Relaxed crystal structures

Sr3Zn2P4 (C2/m), relaxed in r2SCAN:
{"group": "C2/m", "cell": {"a": 15.796, "b": 4.198, "c": 6.746, "beta": 112.91}, "sites": [["Sr", "2a", 0, 0, 0], ["Sr", "4i", 0.143, 0, 0.5758], ["Zn", "4i", 0.3287, 0, 0.0335], ["P", "4i", 0.2061, 0, 0.1786], ["P", "4i", 0.4898, 0, 0.3254]]}
